Relaxed crystal structures

YTa2Ga4 (I4/mmm), relaxed in r2SCAN:
{"group": "I4/mmm", "cell": {"a": 6.712, "c": 5.522}, "sites": [["Y", "2a", 0, 0, 0], ["Ta", "4d", 0, 0.5, 0.25], ["Ga", "8h", 0.3052, 0.3052, 0]]}
